Relaxed structures from a DFT study of these cases:
- tetrakis(dimethylamido)molybdenum adsorbed on bare Ru(0001)
- the reaction Mo(NMe2)4 → C8H23MoN4* + H* (by C-H scission; Mo(NMe2)4 = tetrakis(dimethylamido)molybdenum) on bare Ru(0001)
- the reaction Mo(NMe2)4 → Mo(NMe2)3* + NMe2* (Mo(NMe2)4 = tetrakis(dimethylamido)molybdenum) on bare Ru(0001)

They can include metastable forms and reference structures, such as a clean host or a free molecule. Learned potentials proposed many of the starting structures, and made any amorphous part.

A slab (C8H24MoN4Ru64), relaxed in r2SCAN+rVV10 with the first 32 atoms held:
101
Lattice="10.788 0 0 -5.394 9.3427 0 0 0 27.5" pbc="T T F"
Ru 0 1.557 6
Ru 2.697 1.557 6
Ru 5.394 1.557 6
Ru 8.091 1.557 6
Ru -1.348 3.893 6
Ru 1.348 3.893 6
Ru 4.045 3.893 6
Ru 6.743 3.893 6
Ru -2.697 6.228 6
Ru 0 6.228 6
Ru 2.697 6.228 6
Ru 5.394 6.228 6
Ru -4.045 8.564 6
Ru -1.348 8.564 6
Ru 1.348 8.564 6
Ru 4.045 8.564 6
Ru 1.348 0.779 8.126
Ru 4.045 0.779 8.126
Ru 6.743 0.779 8.126
Ru 9.44 0.779 8.126
Ru 0 3.114 8.126
Ru 2.697 3.114 8.126
Ru 5.394 3.114 8.126
Ru 8.091 3.114 8.126
Ru -1.348 5.45 8.126
Ru 1.348 5.45 8.126
Ru 4.045 5.45 8.126
Ru 6.743 5.45 8.126
Ru -2.697 7.786 8.126
Ru 0 7.786 8.126
Ru 2.697 7.786 8.126
Ru 5.394 7.786 8.126
Ru 2.703 1.553 10.237
Ru 8.082 1.557 10.233
Ru 4.046 3.887 10.24
Ru 6.735 3.891 10.241
Ru -2.7 6.236 10.241
Ru -0.004 6.236 10.233
Ru 2.688 6.24 10.244
Ru 5.394 6.229 10.237
Ru -4.041 8.567 10.241
Ru 4.032 8.566 10.244
Ru 5.398 1.535 10.267
Ru -0.002 1.559 10.26
Ru -1.354 3.896 10.264
Ru 1.346 3.893 10.26
Ru -1.327 8.572 10.267
Ru 1.328 8.576 10.256
Ru 1.317 0.785 12.281
Ru 9.471 0.77 12.279
Ru 0.012 3.106 12.291
Ru 2.676 3.138 12.281
Ru 8.092 3.128 12.29
Ru 5.373 3.163 12.278
Ru -1.36 5.442 12.29
Ru 1.371 5.426 12.279
Ru 4.054 5.456 12.284
Ru 6.706 5.471 12.279
Ru -2.75 7.779 12.278
Ru 2.72 7.772 12.284
Ru 5.394 7.775 12.285
Ru 4.001 0.804 12.524
Ru 6.776 0.781 12.549
Ru 0.014 7.755 12.547
H 8.284 2.971 14.323
H -1.132 5.357 14.324
N 3.681 0.993 14.629
N 7.215 1.153 14.605
N -0.09 7.19 14.605
Mo 0.061 9.308 14.576
H 6.519 3.168 14.681
H -2.184 6.788 14.676
H 9.307 0.876 14.762
H 1.191 5.514 14.767
C 7.398 2.568 14.903
H 4.562 2.908 14.85
C -1.225 6.326 14.902
H 2.007 7.067 14.941
H -2.927 8.613 14.867
H 2.973 8.739 14.942
H 1.612 0.807 14.973
H 2.806 2.876 14.972
C 2.548 0.29 15.241
C 8.373 0.457 15.183
C 3.725 2.327 15.235
C 1.09 6.534 15.185
H 7.707 2.739 15.944
H -1.222 5.976 15.944
H 2.651 0.281 16.334
H 8.397 0.588 16.273
H 3.794 2.249 16.327
H 0.989 6.453 16.275
N 0.146 9.259 16.649
H 6.428 1.808 16.938
H -1.056 7.548 16.937
C 6.036 0.972 17.505
C -0.524 8.303 17.504
H 6.828 0.608 18.181
H 5.238 1.365 18.155
H 0.185 7.796 18.18
H -1.262 8.8 18.154

A slab (C8H24MoN4Ru64), relaxed in r2SCAN+rVV10 with the first 32 atoms held:
101
Lattice="10.788 0 0 -5.394 9.3427 0 0 0 27.5" pbc="T T F"
Ru 0 1.557 6
Ru 2.697 1.557 6
Ru 5.394 1.557 6
Ru 8.091 1.557 6
Ru -1.348 3.893 6
Ru 1.348 3.893 6
Ru 4.045 3.893 6
Ru 6.743 3.893 6
Ru -2.697 6.228 6
Ru 0 6.228 6
Ru 2.697 6.228 6
Ru 5.394 6.228 6
Ru -4.045 8.564 6
Ru -1.348 8.564 6
Ru 1.348 8.564 6
Ru 4.045 8.564 6
Ru 1.348 0.779 8.126
Ru 4.045 0.779 8.126
Ru 6.743 0.779 8.126
Ru 9.44 0.779 8.126
Ru 0 3.114 8.126
Ru 2.697 3.114 8.126
Ru 5.394 3.114 8.126
Ru 8.091 3.114 8.126
Ru -1.348 5.45 8.126
Ru 1.348 5.45 8.126
Ru 4.045 5.45 8.126
Ru 6.743 5.45 8.126
Ru -2.697 7.786 8.126
Ru 0 7.786 8.126
Ru 2.697 7.786 8.126
Ru 5.394 7.786 8.126
Ru -0.004 1.557 10.243
Ru 8.095 1.563 10.243
Ru -1.353 3.892 10.244
Ru 4.043 3.894 10.239
Ru 2.694 6.23 10.24
Ru 5.393 6.23 10.241
Ru 2.707 1.539 10.259
Ru 5.378 1.54 10.256
Ru 1.348 3.895 10.251
Ru 6.736 3.895 10.255
Ru -2.692 6.251 10.26
Ru -0.013 6.251 10.259
Ru -4.025 8.562 10.26
Ru -1.354 8.565 10.257
Ru 1.323 8.563 10.255
Ru 4.041 8.562 10.256
Ru 1.317 0.81 12.285
Ru 6.778 0.803 12.275
Ru 9.432 0.803 12.281
Ru -0.014 3.111 12.288
Ru 2.675 3.147 12.279
Ru 5.394 3.134 12.287
Ru 8.106 3.102 12.281
Ru -1.341 5.412 12.283
Ru 1.362 5.421 12.28
Ru 4.03 5.445 12.288
Ru 6.73 5.428 12.287
Ru 2.71 7.782 12.287
Ru 5.365 7.791 12.287
Ru 4.021 0.862 12.504
Ru -2.771 7.748 12.516
Ru 0.057 7.731 12.506
H 5.213 3.084 14.524
H 6.631 5.585 14.476
H 2.578 7.646 14.517
H 5.452 7.621 14.467
Mo -1.38 8.549 14.519
N 4.105 1.287 14.591
N -3.225 7.485 14.583
N 0.469 7.589 14.593
H 6.202 1.621 14.749
H 1.81 9.236 14.748
H -2.398 5.531 14.76
H -4.509 9.174 14.762
H 2.011 1.387 14.928
H 2.832 2.942 14.899
H -0.492 5.725 14.931
H 1.265 5.658 14.898
C 5.254 2.082 15.02
C -3.301 6.086 15.001
C -4.478 8.113 14.997
C 1.734 8.184 15.017
C 2.927 1.891 15.227
C 0.404 6.266 15.227
H 5.226 2.277 16.1
H 7.269 5.983 16.072
H 6.106 7.97 16.066
H 1.894 8.06 16.096
H 3.028 1.857 16.319
H 0.429 6.37 16.32
N -1.416 8.529 16.596
H 5.808 0.239 16.666
H -3.196 7.526 17.121
C -0.329 9.143 17.325
C -2.328 7.987 17.573
H 4.7 0.598 17.995
H 0.187 8.413 17.972
H -1.836 7.226 18.203
H -2.688 8.771 18.26

A slab (C8H24MoN4Ru64), relaxed in r2SCAN+rVV10 with the first 32 atoms held:
101
Lattice="10.788 0 0 -5.394 9.3427 0 0 0 27.5" pbc="T T F"
Ru 0 1.557 6
Ru 2.697 1.557 6
Ru 5.394 1.557 6
Ru 8.091 1.557 6
Ru -1.348 3.893 6
Ru 1.348 3.893 6
Ru 4.045 3.893 6
Ru 6.743 3.893 6
Ru -2.697 6.228 6
Ru 0 6.228 6
Ru 2.697 6.228 6
Ru 5.394 6.228 6
Ru -4.045 8.564 6
Ru -1.348 8.564 6
Ru 1.348 8.564 6
Ru 4.045 8.564 6
Ru 1.348 0.779 8.126
Ru 4.045 0.779 8.126
Ru 6.743 0.779 8.126
Ru 9.44 0.779 8.126
Ru 0 3.114 8.126
Ru 2.697 3.114 8.126
Ru 5.394 3.114 8.126
Ru 8.091 3.114 8.126
Ru -1.348 5.45 8.126
Ru 1.348 5.45 8.126
Ru 4.045 5.45 8.126
Ru 6.743 5.45 8.126
Ru -2.697 7.786 8.126
Ru 0 7.786 8.126
Ru 2.697 7.786 8.126
Ru 5.394 7.786 8.126
Ru -1.347 3.89 10.22
Ru 1.34 3.882 10.245
Ru -2.693 6.229 10.243
Ru 2.693 6.233 10.249
Ru -4.048 8.562 10.231
Ru -1.352 8.567 10.24
Ru 1.353 8.566 10.242
Ru 8.103 1.547 10.253
Ru -0.002 1.565 10.259
Ru 2.678 1.569 10.273
Ru 5.392 1.559 10.253
Ru 4.043 3.884 10.253
Ru 6.728 3.898 10.253
Ru -0.007 6.224 10.253
Ru 5.386 6.228 10.258
Ru 4.045 8.577 10.259
Ru 6.72 0.748 12.283
Ru 4.081 0.782 12.289
Ru 5.383 3.124 12.286
Ru 8.08 3.139 12.292
Ru -1.357 5.452 12.294
Ru 1.331 5.479 12.305
Ru 4.078 5.463 12.278
Ru 6.739 5.464 12.288
Ru -2.675 7.735 12.267
Ru -0.01 7.803 12.288
Ru 2.692 7.804 12.287
Ru 5.386 7.752 12.288
Ru 1.413 0.682 12.386
Ru 9.373 0.778 12.44
Ru -0.009 3.155 12.417
Ru 2.719 3.172 12.425
H 8.413 3.187 14.306
H 1.005 5.158 14.252
N 1.589 0.424 14.498
H 3.602 1.069 14.455
Mo 0.432 2.226 14.457
N 2.368 3.506 14.535
H 5.411 8.356 14.496
N 9.206 1.196 14.56
H 7.184 1.86 14.557
H 2.758 5.602 14.566
C 8.193 2.219 14.818
C 1.951 4.886 14.786
H -2.025 8.727 14.945
C 2.953 0.396 15.027
H -3.808 7.711 14.981
H -1.057 5.063 15.124
C -4.466 8.585 15.057
H 4.163 2.525 15.203
H 3.823 8.475 15.163
H 2.297 9.297 15.343
C 8.776 0.083 15.434
H 4.145 4.257 15.395
C 3.518 3.358 15.452
H 1.67 5.029 15.839
H 8.174 2.5 15.881
N -0.21 3.344 15.983
H 2.989 0.706 16.082
C -0.902 4.605 16.105
H -4.738 8.729 16.114
H 9.008 0.305 16.486
H 3.17 3.252 16.49
H -1.889 4.476 16.575
H -0.341 5.314 16.734
H 0.503 1.745 17.153
C -0.014 2.707 17.266
H -0.97 2.513 17.778
H 0.597 3.331 17.937

A slab (C8H24MoN4Ru64), relaxed in r2SCAN+rVV10 with the first 32 atoms held:
101
Lattice="10.788 0 0 -5.394 9.3427 0 0 0 27.5" pbc="T T F"
Ru 0 1.557 6
Ru 2.697 1.557 6
Ru 5.394 1.557 6
Ru 8.091 1.557 6
Ru -1.348 3.893 6
Ru 1.348 3.893 6
Ru 4.045 3.893 6
Ru 6.743 3.893 6
Ru -2.697 6.228 6
Ru 0 6.228 6
Ru 2.697 6.228 6
Ru 5.394 6.228 6
Ru -4.045 8.564 6
Ru -1.348 8.564 6
Ru 1.348 8.564 6
Ru 4.045 8.564 6
Ru 1.348 0.779 8.126
Ru 4.045 0.779 8.126
Ru 6.743 0.779 8.126
Ru 9.44 0.779 8.126
Ru 0 3.114 8.126
Ru 2.697 3.114 8.126
Ru 5.394 3.114 8.126
Ru 8.091 3.114 8.126
Ru -1.348 5.45 8.126
Ru 1.348 5.45 8.126
Ru 4.045 5.45 8.126
Ru 6.743 5.45 8.126
Ru -2.697 7.786 8.126
Ru 0 7.786 8.126
Ru 2.697 7.786 8.126
Ru 5.394 7.786 8.126
Ru 8.103 1.55 10.239
Ru 2.692 1.551 10.224
Ru -2.698 6.229 10.245
Ru 0.003 6.225 10.236
Ru 2.69 6.22 10.25
Ru -1.357 8.565 10.239
Ru 1.35 8.572 10.236
Ru 0 1.54 10.263
Ru 5.39 1.556 10.254
Ru -1.343 3.882 10.255
Ru 1.34 3.883 10.268
Ru 4.05 3.913 10.251
Ru 6.74 3.897 10.252
Ru 5.39 6.232 10.253
Ru -4.062 8.598 10.264
Ru 4.057 8.583 10.267
Ru 4.068 0.745 12.266
Ru 6.705 0.808 12.268
Ru -0.027 3.137 12.314
Ru 2.715 3.144 12.305
Ru 5.415 3.136 12.28
Ru 8.076 3.135 12.291
Ru 1.307 5.432 12.289
Ru 6.738 5.441 12.295
Ru -1.341 5.462 12.292
Ru 4.07 5.468 12.289
Ru -2.691 7.771 12.282
Ru -0.024 7.774 12.274
Ru 2.662 7.757 12.306
Ru 5.414 7.791 12.311
Ru 9.375 0.707 12.631
Ru 1.39 0.803 12.647
H 3.471 2.769 14.17
H 1.958 8.1 14.188
N 8.678 0.396 14.63
N 2.101 1.179 14.634
Mo -0.006 0.798 14.694
H 1.78 3.274 14.684
H -1.454 3.749 14.734
H -3.99 7.181 14.746
H 6.667 1.059 14.82
C 2.576 2.543 14.83
H 3.641 7.651 14.752
H 4.103 0.502 14.851
C 2.831 8.37 14.86
H 7.883 2.332 14.958
H -2.516 8.582 14.986
C 3.091 0.277 15.226
C 7.675 1.295 15.204
C -0.909 3.689 15.679
H -0.192 4.525 15.678
H 5.545 6.433 15.728
C 6.275 7.258 15.702
N -0.227 2.423 15.821
H 3.002 2.688 15.832
N 5.615 8.535 15.845
H 2.384 8.254 15.857
H 3.103 0.4 16.32
H 7.651 1.18 16.299
H -1.612 3.855 16.511
H -3.793 7.089 16.518
C 0.491 2.393 17.084
C 4.909 8.587 17.113
H 9.708 0.154 17.204
H 1.098 1.492 17.18
H 1.154 3.265 17.184
H 4.235 7.725 17.227
H -0.212 2.422 17.929
H 5.618 8.557 17.953

A slab (C8H24MoN4Ru64), relaxed in r2SCAN+rVV10 with the first 32 atoms held:
101
Lattice="10.788 0 0 -5.394 9.3427 0 0 0 27.5" pbc="T T F"
Ru 0 1.557 6
Ru 2.697 1.557 6
Ru 5.394 1.557 6
Ru 8.091 1.557 6
Ru -1.348 3.893 6
Ru 1.348 3.893 6
Ru 4.045 3.893 6
Ru 6.743 3.893 6
Ru -2.697 6.228 6
Ru 0 6.228 6
Ru 2.697 6.228 6
Ru 5.394 6.228 6
Ru -4.045 8.564 6
Ru -1.348 8.564 6
Ru 1.348 8.564 6
Ru 4.045 8.564 6
Ru 1.348 0.779 8.126
Ru 4.045 0.779 8.126
Ru 6.743 0.779 8.126
Ru 9.44 0.779 8.126
Ru 0 3.114 8.126
Ru 2.697 3.114 8.126
Ru 5.394 3.114 8.126
Ru 8.091 3.114 8.126
Ru -1.348 5.45 8.126
Ru 1.348 5.45 8.126
Ru 4.045 5.45 8.126
Ru 6.743 5.45 8.126
Ru -2.697 7.786 8.126
Ru 0 7.786 8.126
Ru 2.697 7.786 8.126
Ru 5.394 7.786 8.126
Ru -1.349 3.89 10.248
Ru -2.698 6.229 10.25
Ru 2.697 6.227 10.231
Ru 5.386 6.232 10.24
Ru -4.056 8.581 10.233
Ru -1.347 8.564 10.248
Ru 1.352 8.573 10.233
Ru 4.055 8.559 10.24
Ru -0.016 1.545 10.265
Ru 8.097 1.545 10.26
Ru 2.697 1.565 10.261
Ru 5.387 1.565 10.255
Ru 1.342 3.892 10.261
Ru 4.045 3.896 10.255
Ru 6.739 3.893 10.254
Ru -0.005 6.232 10.259
Ru 1.372 0.789 12.297
Ru 4.035 0.777 12.299
Ru 6.715 0.787 12.296
Ru -0.008 3.126 12.298
Ru 2.695 3.084 12.291
Ru 5.394 3.101 12.295
Ru 8.077 3.142 12.295
Ru -1.369 5.458 12.301
Ru 1.321 5.471 12.305
Ru 6.751 5.452 12.282
Ru -2.69 7.798 12.287
Ru -0.003 7.796 12.295
Ru 2.71 7.783 12.317
Ru 5.416 7.771 12.323
Ru 4.026 5.492 12.381
Ru 9.417 0.797 12.541
H 1.635 5.774 14.401
N 3.766 5.816 14.479
H -3.85 7.025 14.453
Mo 3.82 8.25 14.524
N 9.34 1.067 14.634
H -0.189 2.768 14.664
H 2.436 4.165 14.666
H 0.751 8.918 14.721
H 7.249 1.373 14.82
H 8.22 2.856 14.843
H 0.654 1.208 14.878
C 2.488 5.246 14.886
H 5.789 5.381 14.914
C -0.254 1.76 15.125
C 8.189 1.798 15.166
H 4.682 4.03 15.16
C 4.791 5.121 15.261
C -3.945 7.578 15.393
H -3.213 8.401 15.359
N 5.505 8.089 15.563
H 0.298 7.519 15.694
C 0.929 8.423 15.678
N 2.324 8.083 15.859
H 2.308 5.359 15.963
H -0.308 1.92 16.21
H -3.661 6.91 16.221
H 8.205 1.78 16.267
H 4.712 5.376 16.33
H 0.577 9.088 16.484
C 5.418 8.691 16.89
H 0.841 0.064 17.048
H 4.472 9.211 17.04
C 2.505 7.5 17.175
H 3.472 7.007 17.268
H 1.722 6.759 17.391
H 5.509 7.917 17.665
H 2.436 8.271 17.957

A slab (C8H24MoN4Ru64), relaxed in r2SCAN+rVV10 with the first 32 atoms held:
101
Lattice="10.788 0 0 -5.394 9.3427 0 0 0 27.5" pbc="T T F"
Ru 0 1.557 6
Ru 2.697 1.557 6
Ru 5.394 1.557 6
Ru 8.091 1.557 6
Ru -1.348 3.893 6
Ru 1.348 3.893 6
Ru 4.045 3.893 6
Ru 6.743 3.893 6
Ru -2.697 6.228 6
Ru 0 6.228 6
Ru 2.697 6.228 6
Ru 5.394 6.228 6
Ru -4.045 8.564 6
Ru -1.348 8.564 6
Ru 1.348 8.564 6
Ru 4.045 8.564 6
Ru 1.348 0.779 8.126
Ru 4.045 0.779 8.126
Ru 6.743 0.779 8.126
Ru 9.44 0.779 8.126
Ru 0 3.114 8.126
Ru 2.697 3.114 8.126
Ru 5.394 3.114 8.126
Ru 8.091 3.114 8.126
Ru -1.348 5.45 8.126
Ru 1.348 5.45 8.126
Ru 4.045 5.45 8.126
Ru 6.743 5.45 8.126
Ru -2.697 7.786 8.126
Ru 0 7.786 8.126
Ru 2.697 7.786 8.126
Ru 5.394 7.786 8.126
Ru 0.003 1.553 10.245
Ru 2.7 1.559 10.219
Ru 8.087 1.559 10.234
Ru -1.357 3.894 10.246
Ru 1.365 3.898 10.244
Ru 5.397 6.225 10.24
Ru -4.05 8.571 10.246
Ru 4.043 8.57 10.241
Ru 5.392 1.573 10.253
Ru 4.031 3.901 10.26
Ru 6.73 3.896 10.251
Ru -2.694 6.228 10.258
Ru 0.01 6.235 10.255
Ru 2.699 6.202 10.287
Ru -1.344 8.555 10.253
Ru 1.337 8.57 10.252
Ru 1.357 0.77 12.292
Ru 4.029 0.757 12.286
Ru 6.759 0.792 12.28
Ru 9.435 0.786 12.279
Ru -0.022 3.093 12.295
Ru 8.072 3.103 12.278
Ru -1.38 5.478 12.28
Ru 6.774 5.47 12.288
Ru -2.701 7.787 12.297
Ru -0.03 7.785 12.289
Ru 2.686 7.82 12.294
Ru 5.44 7.823 12.267
Ru 2.654 3.085 12.423
Ru 5.422 3.091 12.4
Ru 1.283 5.419 12.433
Ru 4.102 5.571 12.435
H 0.366 2.864 14.134
H 2.204 7.271 14.163
H 3.863 8.099 14.275
Mo 3.243 3.948 14.442
H 4.226 1.052 14.507
N 5.305 2.897 14.527
H 6.005 0.894 14.649
H -0.838 4.205 14.607
N 1.211 4.811 14.59
N 3.893 6.005 14.564
C 0.174 3.797 14.745
C 3.206 7.289 14.661
H 6.887 4.295 14.824
C 5.131 1.508 14.942
H 7.352 2.606 14.952
H 5.796 6.828 15.038
H 1.689 1.169 15.082
C 6.548 3.324 15.184
H 0.332 6.62 15.327
C 5.045 6.145 15.465
H 0.214 3.346 15.747
H 5.52 5.194 15.652
C 0.93 5.772 15.684
H 2.982 7.59 15.692
H 5.024 1.429 16.035
N 2.747 2.753 15.962
C 2.074 1.48 16.057
H 1.841 6.141 16.14
H 6.431 3.35 16.28
H 2.758 0.691 16.409
H 4.712 6.557 16.428
H 0.362 5.276 16.477
H 1.237 1.519 16.772
C 3.228 3.206 17.25
H 3.767 4.155 17.159
H 3.911 2.477 17.714
H 2.397 3.367 17.953

A slab (C8H24MoN4Ru64, net moment 0.4 μB), relaxed in r2SCAN+rVV10 with the first 32 atoms held:
101
Lattice="10.788 0 0 -5.394 9.3427 0 0 0 27.5" pbc="T T F"
Ru 0 1.557 6
Ru 2.697 1.557 6
Ru 5.394 1.557 6
Ru 8.091 1.557 6
Ru -1.348 3.893 6
Ru 1.348 3.893 6
Ru 4.045 3.893 6
Ru 6.743 3.893 6
Ru -2.697 6.228 6
Ru 0 6.228 6
Ru 2.697 6.228 6
Ru 5.394 6.228 6
Ru -4.045 8.564 6
Ru -1.348 8.564 6
Ru 1.348 8.564 6
Ru 4.045 8.564 6
Ru 1.348 0.779 8.126
Ru 4.045 0.779 8.126
Ru 6.743 0.779 8.126
Ru 9.44 0.779 8.126
Ru 0 3.114 8.126
Ru 2.697 3.114 8.126
Ru 5.394 3.114 8.126
Ru 8.091 3.114 8.126
Ru -1.348 5.45 8.126
Ru 1.348 5.45 8.126
Ru 4.045 5.45 8.126
Ru 6.743 5.45 8.126
Ru -2.697 7.786 8.126
Ru 0 7.786 8.126
Ru 2.697 7.786 8.126
Ru 5.394 7.786 8.126
Ru -1.35 3.894 10.22
Ru 1.347 3.884 10.247
Ru -2.692 6.228 10.243
Ru 2.694 6.233 10.25
Ru -4.048 8.562 10.231
Ru -1.35 8.566 10.241
Ru 1.354 8.567 10.242
Ru 8.102 1.547 10.254
Ru -0.001 1.56 10.257
Ru 2.683 1.569 10.267
Ru 5.393 1.559 10.254
Ru 4.042 3.884 10.256
Ru 6.728 3.899 10.255
Ru -0.008 6.227 10.253
Ru 5.387 6.229 10.259
Ru 4.046 8.579 10.261
Ru 6.72 0.748 12.284
Ru 4.08 0.784 12.288
Ru 5.384 3.124 12.289
Ru 8.08 3.141 12.293
Ru -1.356 5.451 12.293
Ru 1.33 5.479 12.303
Ru 4.079 5.464 12.28
Ru 6.74 5.466 12.289
Ru -2.675 7.733 12.267
Ru -0.009 7.804 12.289
Ru 2.69 7.801 12.288
Ru 5.386 7.756 12.288
Ru 1.41 0.689 12.376
Ru 9.377 0.79 12.444
Ru -0.004 3.141 12.367
Ru 2.71 3.171 12.43
H 0.972 5.142 14.249
H 8.473 3.221 14.309
N 1.567 0.43 14.493
H 3.579 1.079 14.468
Mo 0.447 2.228 14.498
N 2.361 3.515 14.536
H 5.381 8.37 14.48
N 9.213 1.21 14.561
H 7.207 1.929 14.564
H 2.719 5.618 14.559
C 8.226 2.259 14.823
C 1.924 4.889 14.784
H -3.836 7.711 14.948
C 2.928 0.403 15.034
C -4.491 8.585 15.038
H -2.048 8.736 14.95
H 4.153 2.542 15.214
H 3.791 8.489 15.161
H 2.273 9.332 15.319
C 8.753 0.103 15.426
H 4.136 4.277 15.389
H -0.982 5.002 15.367
C 3.51 3.378 15.454
H 1.644 5.029 15.836
H 8.22 2.538 15.886
H 2.954 0.709 16.09
N -0.129 3.237 16.129
H -4.757 8.716 16.098
C -0.812 4.496 16.321
H 8.973 0.322 16.481
H 3.157 3.283 16.492
H -1.791 4.352 16.804
H -0.237 5.173 16.973
H 0.554 1.565 17.209
C 0.051 2.525 17.374
H -0.91 2.316 17.873
H 0.667 3.1 18.083

A slab (C8H24MoN4Ru64), relaxed in r2SCAN+rVV10 with the first 32 atoms held:
101
Lattice="10.788 0 0 -5.394 9.3427 0 0 0 27.5" pbc="T T F"
Ru 0 1.557 6
Ru 2.697 1.557 6
Ru 5.394 1.557 6
Ru 8.091 1.557 6
Ru -1.348 3.893 6
Ru 1.348 3.893 6
Ru 4.045 3.893 6
Ru 6.743 3.893 6
Ru -2.697 6.228 6
Ru 0 6.228 6
Ru 2.697 6.228 6
Ru 5.394 6.228 6
Ru -4.045 8.564 6
Ru -1.348 8.564 6
Ru 1.348 8.564 6
Ru 4.045 8.564 6
Ru 1.348 0.779 8.126
Ru 4.045 0.779 8.126
Ru 6.743 0.779 8.126
Ru 9.44 0.779 8.126
Ru 0 3.114 8.126
Ru 2.697 3.114 8.126
Ru 5.394 3.114 8.126
Ru 8.091 3.114 8.126
Ru -1.348 5.45 8.126
Ru 1.348 5.45 8.126
Ru 4.045 5.45 8.126
Ru 6.743 5.45 8.126
Ru -2.697 7.786 8.126
Ru 0 7.786 8.126
Ru 2.697 7.786 8.126
Ru 5.394 7.786 8.126
Ru 8.098 1.556 10.247
Ru -1.345 3.884 10.24
Ru 1.347 3.878 10.248
Ru 4.042 3.9 10.233
Ru 6.738 3.901 10.244
Ru -0.012 6.228 10.247
Ru 2.699 6.238 10.249
Ru 5.388 6.242 10.245
Ru -1.351 8.569 10.243
Ru 1.349 8.564 10.24
Ru -0.001 1.559 10.257
Ru 2.672 1.567 10.278
Ru 5.386 1.55 10.253
Ru -2.694 6.226 10.251
Ru -4.054 8.576 10.256
Ru 4.054 8.577 10.259
Ru 4.071 0.766 12.286
Ru 6.7 0.751 12.274
Ru 5.424 3.094 12.265
Ru 8.087 3.147 12.286
Ru -1.364 5.438 12.304
Ru 4.025 5.437 12.339
Ru 1.301 5.472 12.281
Ru 6.765 5.472 12.278
Ru -2.679 7.751 12.281
Ru -0.01 7.793 12.296
Ru 2.678 7.781 12.282
Ru 5.386 7.752 12.296
Ru 1.436 0.712 12.438
Ru -0.005 3.16 12.413
Ru 2.76 3.196 12.378
Ru 9.312 0.737 12.472
N 3.495 4.395 14.096
Mo -0.027 1.8 14.337
H 5.31 3.268 14.365
H 1.644 5.396 14.475
N 1.638 0.603 14.601
N 8.945 0.866 14.602
H 7.966 2.757 14.672
H 6.896 1.344 14.849
H 6.097 8.048 14.754
H 3.733 0.737 14.865
H 2.855 2.281 14.877
C 4.635 3.964 14.906
C 2.536 5.019 15.004
H -2.945 8.045 14.998
H 4.157 8.217 14.971
C 7.889 1.75 15.105
C 2.808 1.246 15.196
H -0.667 4.71 15.208
H 5.242 4.821 15.223
H 2.438 8.532 15.202
C -3.869 8.614 15.194
C 3.446 8.949 15.345
H 2.989 5.875 15.525
H 2.178 4.291 15.744
H 4.304 3.418 15.802
N -0.054 2.878 16.023
H 7.967 1.841 16.199
C -0.559 4.226 16.181
H 2.761 1.193 16.293
H -4.007 8.678 16.285
H 3.606 9.116 16.421
H -1.543 4.227 16.677
H 0.117 4.832 16.803
H 0.47 1.204 17.186
C 0.137 2.238 17.307
H -0.793 2.225 17.898
H 0.893 2.767 17.908

A slab (C8H24MoN4Ru64), relaxed in r2SCAN+rVV10 with the first 32 atoms held:
101
Lattice="10.788 0 0 -5.394 9.3427 0 0 0 27.5" pbc="T T F"
Ru 0 1.557 6
Ru 2.697 1.557 6
Ru 5.394 1.557 6
Ru 8.091 1.557 6
Ru -1.348 3.893 6
Ru 1.348 3.893 6
Ru 4.045 3.893 6
Ru 6.743 3.893 6
Ru -2.697 6.228 6
Ru 0 6.228 6
Ru 2.697 6.228 6
Ru 5.394 6.228 6
Ru -4.045 8.564 6
Ru -1.348 8.564 6
Ru 1.348 8.564 6
Ru 4.045 8.564 6
Ru 1.348 0.779 8.126
Ru 4.045 0.779 8.126
Ru 6.743 0.779 8.126
Ru 9.44 0.779 8.126
Ru 0 3.114 8.126
Ru 2.697 3.114 8.126
Ru 5.394 3.114 8.126
Ru 8.091 3.114 8.126
Ru -1.348 5.45 8.126
Ru 1.348 5.45 8.126
Ru 4.045 5.45 8.126
Ru 6.743 5.45 8.126
Ru -2.697 7.786 8.126
Ru 0 7.786 8.126
Ru 2.697 7.786 8.126
Ru 5.394 7.786 8.126
Ru -0.007 1.568 10.242
Ru 8.092 1.565 10.248
Ru -1.35 3.893 10.249
Ru 4.041 3.889 10.233
Ru 6.739 3.895 10.248
Ru 2.694 6.234 10.238
Ru 5.388 6.23 10.226
Ru -4.042 8.554 10.23
Ru 2.703 1.548 10.281
Ru 5.381 1.545 10.253
Ru 1.35 3.895 10.251
Ru -2.687 6.245 10.252
Ru -0.005 6.255 10.258
Ru -1.348 8.567 10.251
Ru 1.314 8.566 10.269
Ru 4.043 8.56 10.25
Ru 1.31 0.783 12.311
Ru 6.777 0.806 12.283
Ru 9.401 0.823 12.277
Ru -0.016 3.123 12.284
Ru 8.094 3.125 12.288
Ru 2.686 3.17 12.287
Ru 5.407 3.156 12.27
Ru -1.351 5.42 12.285
Ru 1.356 5.428 12.281
Ru 4.04 5.431 12.303
Ru 6.751 5.425 12.278
Ru 2.7 7.794 12.298
Ru -2.714 7.72 12.433
Ru 5.398 7.843 12.365
Ru 4.053 0.892 12.498
Ru 0.053 7.735 12.538
H 4.122 6.965 13.351
H 1.065 0.427 14.209
C -4.584 8.656 14.167
N -3.382 7.869 14.409
Mo -1.422 8.602 14.505
N 4.192 1.3 14.583
H 6.388 6.023 14.592
H 2.443 7.378 14.637
H 6.318 1.308 14.657
N 0.347 7.492 14.66
H 3.157 3.113 14.849
H -0.796 5.704 14.813
H 5.557 2.876 14.894
H 0.948 5.477 14.894
H 2.149 1.676 15.047
H 5.467 8.566 14.977
H 1.818 8.998 14.989
C 5.461 1.8 15.121
C 3.137 2.081 15.242
C 0.125 6.145 15.203
C -3.683 6.646 15.159
C 1.649 7.94 15.163
H -2.781 6.064 15.329
H 6.645 6.892 16.121
H 5.498 1.663 16.211
H 1.771 7.714 16.23
H 3.313 2.114 16.324
H 0.081 6.175 16.299
H -3.755 9.025 16.535
N -1.689 8.556 16.561
H 0.334 8.4 17.134
C -2.931 8.885 17.232
C -0.648 8.56 17.563
H 2.559 0.472 17.815
H -3.215 8.101 17.952
H 4.777 0.174 18.112
H -0.821 7.779 18.322
